Relaxed point defects in SbCsLa2S2 (P-3m1)

Each is one defect in a periodic cell, named by the atoms that it adds and removes. Nearby atoms may have rearranged, and its site needn't be the most stable one. Unless it was free, the lattice is the bulk crystal's, which may come from another functional.

La in place of one Sb atom (Cs9La19S18Sb8, charge +6), loosely relaxed in r2SCAN+rVV10:
54
Lattice="-13.289 0 0 -6.6445 -11.5086 0 -6.6445 3.8362 11.787" pbc="T T T"
Sb -17.807 -7.843 0.045
Sb -8.785 -7.823 0.042
Sb -13.281 -7.741 0.006
Sb -6.643 -3.952 0.001
Sb -8.936 -0.094 0
La -6.72 -10.217 0.298
La -15.489 -9.016 1.991
La -11.083 -9.013 1.998
La -13.28 -5.195 2.01
La -17.621 -5.044 1.967
La -8.952 -5.022 1.977
La -6.632 -1.318 1.997
La -15.604 -1.475 2.133
La -10.968 -1.456 2.113
La -6.634 -8.141 2.514
S -18.11 -10.264 2.913
S -8.471 -10.259 2.919
S -13.284 -10.304 3.4
S -15.541 -6.464 3.371
S -11.024 -6.464 3.369
S -13.28 -2.585 3.365
S -8.859 -2.547 3.438
S -4.421 -2.566 3.453
S -6.648 -5.818 3.71
Cs -13.287 -0.03 5.844
Cs -22.112 -7.724 5.878
Cs -17.766 -7.719 5.862
Cs -13.281 -7.711 5.875
Cs -15.499 -3.924 5.88
Cs -11.069 -3.915 5.874
Cs -17.637 0.007 5.877
Cs -8.941 0.012 5.867
Cs -6.663 -3.475 5.955
S -17.936 -5.017 8.232
S -21.96 -5.044 8.257
S -8.912 2.499 8.335
S -15.485 -1.416 8.393
S -11.083 -1.417 8.388
S -19.94 -1.231 8.437
S -17.673 2.504 8.353
S -13.286 2.52 8.396
S -13.303 -5.779 9.186
La -15.99 -6.448 9.444
La -23.903 -6.455 9.503
La -6.65 1.223 9.624
La -19.929 -6.467 9.811
La -22.131 -2.565 9.807
La -17.745 -2.552 9.797
La -13.284 -2.613 9.79
La -15.474 1.165 9.752
La -11.106 1.165 9.751
Sb -17.808 0.062 11.749
Sb -22.063 0.053 11.757
Sb -10.934 3.75 11.78

La in place of one Sb atom (Cs9La19S18Sb8, charge -2), loosely relaxed in r2SCAN+rVV10:
54
Lattice="-13.289 0 0 -6.6445 -11.5086 0 -6.6445 3.8362 11.787" pbc="T T T"
Sb -8.844 -7.714 0.01
Sb -11.148 -3.742 0.006
Sb -9.161 -0.036 0.034
Sb -13.315 -7.649 0.059
La -12.536 -0.826 0.068
Sb -4.387 -0.013 0.051
La -4.403 -5.097 1.881
La -6.666 -1.276 1.948
La -15.553 -8.957 1.998
La -11.078 -8.953 2.007
La -8.847 -5.117 1.962
La -13.304 -5.049 2.028
La -19.907 -9.011 2.054
La -15.436 -1.271 2.135
La -11.092 -1.367 2.452
S -6.614 -6.412 3.348
S -13.329 -10.23 3.412
S -15.573 -6.371 3.393
S -11.067 -6.371 3.423
S -4.433 -2.563 3.382
S -8.893 -10.185 3.487
S -8.745 -2.647 3.54
S -17.712 -10.115 3.603
S -13.423 -2.699 3.779
Cs -22.044 -7.606 5.845
Cs -13.347 -7.632 5.8
Cs -4.444 -0.06 5.832
Cs -17.788 -7.571 5.909
Cs -19.851 -3.92 5.884
Cs -15.689 -3.89 5.938
Cs -11.037 -3.85 5.926
Cs -8.861 -0.028 5.882
Cs -13.331 0.028 5.97
S -17.635 2.564 8.123
S -8.944 2.572 8.241
S -13.363 -5.087 8.296
S -19.917 -1.38 8.266
S -22.044 -5.097 8.36
S -15.554 -1.297 8.382
S -11.064 -1.28 8.378
S -13.301 2.583 8.405
S -17.738 -5.183 8.502
La -6.648 1.227 9.399
La -11.067 -6.304 9.487
La -15.496 -6.436 9.786
La -13.329 -2.544 9.789
La -8.87 -2.534 9.847
La -15.564 1.3 9.776
La -11.082 1.305 9.801
La -19.97 -6.404 9.918
La -17.752 -2.566 9.871
Sb -11.128 -3.906 11.733
Sb -8.728 0.161 11.737
Sb -13.323 0.024 11.75

La in place of one Sb atom (Cs9La19S18Sb8, charge +3, atomic moments summing to 0.7 μB), loosely relaxed in r2SCAN+rVV10:
54
Lattice="-13.289 0 0 -6.6445 -11.5086 0 -6.6445 3.8362 11.787" pbc="T T T"
Sb -8.823 -7.751 0.006
Sb -13.32 -7.634 0.01
Sb -4.466 -7.646 0.018
Sb -11.074 -3.846 0.008
Sb -6.673 -3.805 0
La -12.64 -1.152 0.023
Sb -9.09 0.021 0.067
La -19.921 -8.991 2.03
La -15.51 -8.876 2.039
La -11.103 -8.897 2.001
La -8.831 -5.192 1.976
La -13.287 -5.069 1.973
La -4.443 -5.095 1.984
La -6.638 -1.25 1.972
La -2.465 -1.22 2.115
La -10.653 -1.312 2.511
S -13.254 -2.257 3.03
S -6.616 -6.489 3.349
S -13.308 -10.218 3.401
S -8.884 -10.195 3.421
S -15.497 -6.292 3.402
S -11.105 -6.334 3.409
S -17.677 -10.169 3.51
S -4.472 -2.542 3.457
S -8.563 -2.742 3.585
Cs -8.925 -7.668 5.894
Cs -17.742 -7.643 5.902
Cs -13.306 -7.65 5.888
Cs -19.801 -4.084 5.906
Cs -15.491 -3.792 5.906
Cs -11.101 -3.785 5.888
Cs -13.318 0.026 5.908
Cs -8.843 -0.039 5.9
Cs -4.469 0.041 5.908
S -19.931 -1.617 8.214
S -22.16 -5.081 8.347
S -8.949 2.545 8.288
S -13.319 -5.089 8.37
S -11.089 -1.269 8.395
S -15.551 -1.238 8.39
S -13.391 2.6 8.388
S -17.668 -5.196 8.459
S -17.99 2.658 8.757
La -6.835 0.907 9.292
La -11.021 -6.166 9.684
La -19.96 -6.38 9.816
La -15.488 -6.432 9.769
La -17.679 -2.626 9.826
La -8.901 -2.554 9.826
La -13.334 -2.519 9.797
La -15.552 1.288 9.826
La -11.153 1.311 9.757
Sb -8.777 0.211 11.734
Sb -17.738 -7.636 11.779

La in place of one Sb atom (Cs9La19S18Sb8, charge +5, atomic moments summing to 0.4 μB), loosely relaxed in r2SCAN+rVV10:
54
Lattice="-13.289 0 0 -6.6445 -11.5086 0 -6.6445 3.8362 11.787" pbc="T T T"
Sb -17.865 -7.859 0.057
Sb -8.715 -7.862 0.057
La -6.669 -10.346 0.535
La -15.502 -9.017 1.965
La -11.074 -9.021 1.967
La -13.287 -5.227 2.005
La -17.662 -5.047 1.967
La -8.919 -5.042 1.973
La -6.641 -1.305 1.967
La -15.607 -1.491 2.074
La -10.967 -1.489 2.079
La -6.64 -8.133 2.584
S -18.105 -10.284 2.952
S -8.475 -10.279 2.964
S -13.289 -2.596 3.329
S -13.289 -10.293 3.372
S -15.566 -6.477 3.36
S -11.011 -6.482 3.357
S -8.852 -2.549 3.434
S -4.432 -2.548 3.432
S -6.646 -5.78 3.739
Cs -13.288 -7.719 5.847
Cs -13.288 -0.064 5.842
Cs -22.135 -7.712 5.903
Cs -17.734 -7.706 5.902
Cs -15.466 -3.926 5.885
Cs -11.113 -3.928 5.887
Cs -17.673 0.01 5.887
Cs -8.898 0.012 5.886
Cs -6.642 -3.493 6.013
S -22.038 -5.108 8.301
S -17.835 -5.105 8.298
S -8.875 2.51 8.35
S -15.52 -1.393 8.379
S -11.056 -1.394 8.377
S -17.708 2.513 8.355
S -13.292 2.5 8.372
S -19.934 -1.214 8.491
S -13.293 -5.365 8.64
La -24.105 -6.419 9.517
La -15.769 -6.421 9.51
La -11.094 1.179 9.749
La -6.647 1.283 9.743
La -19.932 -6.481 9.801
La -22.128 -2.58 9.807
La -17.737 -2.575 9.808
La -13.289 -2.601 9.76
La -15.49 1.178 9.75
Sb -19.929 -3.924 11.783
Sb -13.293 -0.077 11.78
Sb -22.102 -0.019 11.77
Sb -17.772 -0.012 11.768
Sb -15.629 3.76 11.76
Sb -10.94 3.761 11.756

La in place of one Sb atom (Cs9La19S18Sb8, charge -1, atomic moments summing to 0.3 μB), loosely relaxed in r2SCAN+rVV10:
54
Lattice="-13.289 0 0 -6.6445 -11.5086 0 -6.6445 3.8362 11.787" pbc="T T T"
Sb -15.633 -11.495 0.019
Sb -13.317 -7.666 0.031
Sb -8.848 -7.716 0.011
Sb -6.699 -3.819 0.006
Sb -11.166 -3.747 0.008
Sb -4.386 -0.015 0.016
La -19.908 -9.029 2.026
La -11.079 -8.963 1.992
La -15.545 -8.946 2.008
La -13.327 -5.09 2.006
La -8.886 -5.124 1.982
La -4.442 -5.114 1.971
La -15.413 -1.278 1.993
La -6.645 -1.259 1.975
La -11.006 -1.332 2.344
S -13.311 -10.209 3.435
S -8.885 -10.234 3.44
S -6.682 -6.468 3.39
S -15.552 -6.378 3.439
S -11.108 -6.401 3.422
S -4.388 -2.518 3.394
S -8.738 -2.639 3.539
S -17.717 -10.127 3.583
S -13.381 -2.64 3.594
Cs -13.345 -7.651 5.882
Cs -8.899 -7.687 5.879
Cs -17.785 -7.6 5.915
Cs -19.813 -3.915 5.858
Cs -15.603 -3.835 5.905
Cs -11.064 -3.826 5.876
Cs -13.317 -0.007 5.927
Cs -8.886 -0.033 5.874
Cs -4.447 0.009 5.87
S -22.01 -5.077 8.273
S -13.356 -5.054 8.304
S -19.931 -1.426 8.263
S -8.965 2.544 8.289
S -15.558 -1.257 8.382
S -11.088 -1.293 8.375
S -13.35 2.562 8.375
S -17.669 -5.176 8.465
S -17.897 2.643 8.589
La -10.983 -6.136 9.514
La -6.84 1.053 9.546
La -15.461 -6.437 9.795
La -8.885 -2.557 9.83
La -13.342 -2.533 9.794
La -15.54 1.28 9.819
La -11.131 1.283 9.798
La -19.924 -6.394 9.851
La -17.737 -2.591 9.853
La -18.813 3.174 11.621
Sb -11.14 -3.874 11.773
Sb -8.892 0.026 11.777
